Relaxed structures: Pm-3m YMg(110) on Fm-3m CoSi2(110)

2 cells of YMg(110) on 2 of CoSi2(110), with [1-1-1] along [1-1-2]; the film is strained by −1.3% and −1.3% in the plane and +0.6% along its normal. The learned potential PET-MAD placed the film on the substrate, for up to three pairs of terminations. DFT then relaxed up to 6 Å on each side of the interface, with the rest of the substrate held and the rest of the film rigid, and the same atoms of each slab alone.

The interface (14 Co, 10 Mg, 28 Si and 10 Y atoms), relaxed in r2SCAN+rVV10:
62
Lattice="3.7533 5.3079 0 -3.7533 5.3079 0 0 0 38.4" pbc="T T F"
Si -1.88 4.032 7.242
Si 1.873 4.032 7.242
Co -0.005 5.311 7.179
Co 3.749 5.311 7.179
Si -1.879 6.587 7.248
Si 1.874 6.587 7.248
Si 0 1.322 9.021
Co -1.877 2.657 9.048
Co 1.876 2.656 9.048
Si 0 3.993 9.022
Si 0 6.63 9.021
Si 0 9.3 9.022
Si -1.877 3.987 10.924
Si 1.876 3.986 10.924
Co -0.002 5.309 10.889
Co 3.751 5.308 10.889
Si -1.877 6.635 10.922
Si 1.876 6.635 10.922
Si 0 1.327 12.773
Co -1.877 2.654 12.773
Co 1.877 2.654 12.773
Si 0 3.981 12.773
Si 0 6.635 12.773
Si 0 9.289 12.773
Si -1.877 3.986 14.647
Si 1.877 3.986 14.647
Si -1.877 6.629 14.646
Si 1.876 6.629 14.646
Co 0 -0.001 14.663
Co 0 5.307 14.663
Co -1.877 7.96 16.511
Co 1.877 7.96 16.511
Si 0 1.296 16.552
Si 0 4.009 16.551
Si 0 6.604 16.552
Si 0 9.317 16.552
Si -1.877 3.98 18.348
Si 1.876 3.98 18.348
Si -1.877 6.632 18.348
Si 1.876 6.632 18.348
Co 0 5.306 18.516
Co 0 10.614 18.517
Y 0 2.65 20.271
Y 0 7.96 20.271
Mg -1.875 5.305 20.662
Mg 1.874 5.305 20.662
Mg -1.88 7.948 23.084
Mg 1.878 7.949 23.084
Y -0.001 5.297 23.287
Y -0.001 10.6 23.286
Y 0 2.641 25.922
Mg -1.877 5.295 25.922
Mg 1.876 5.295 25.922
Y 0 7.949 25.922
Mg -1.877 7.949 28.564
Mg 1.876 7.949 28.564
Y -0.005 5.294 28.653
Y -0.005 10.601 28.653
Y -0.001 2.631 31.184
Y -0.001 7.939 31.184
Mg -1.879 5.285 31.339
Mg 1.875 5.285 31.339

The strained slab of Pm-3m YMg(110) alone (10 Mg and 10 Y atoms), relaxed in r2SCAN+rVV10:
20
Lattice="3.7533 5.3079 0 -3.7533 5.3079 0 0 0 24" pbc="T T F"
Mg -1.881 5.286 6.581
Mg 1.872 5.285 6.581
Y -0.004 2.631 6.742
Y -0.004 7.939 6.742
Y -0.006 5.294 9.267
Y -0.006 10.602 9.267
Mg -1.879 7.949 9.361
Mg 1.875 7.949 9.361
Y -0.002 2.641 12.002
Mg -1.879 5.295 12.002
Mg 1.874 5.295 12.002
Y -0.002 7.949 12.002
Mg -1.879 7.949 14.644
Mg 1.874 7.949 14.644
Y -0.007 5.294 14.733
Y -0.007 10.601 14.733
Y -0.003 2.631 17.264
Y -0.003 7.939 17.264
Mg -1.88 5.285 17.419
Mg 1.873 5.285 17.419
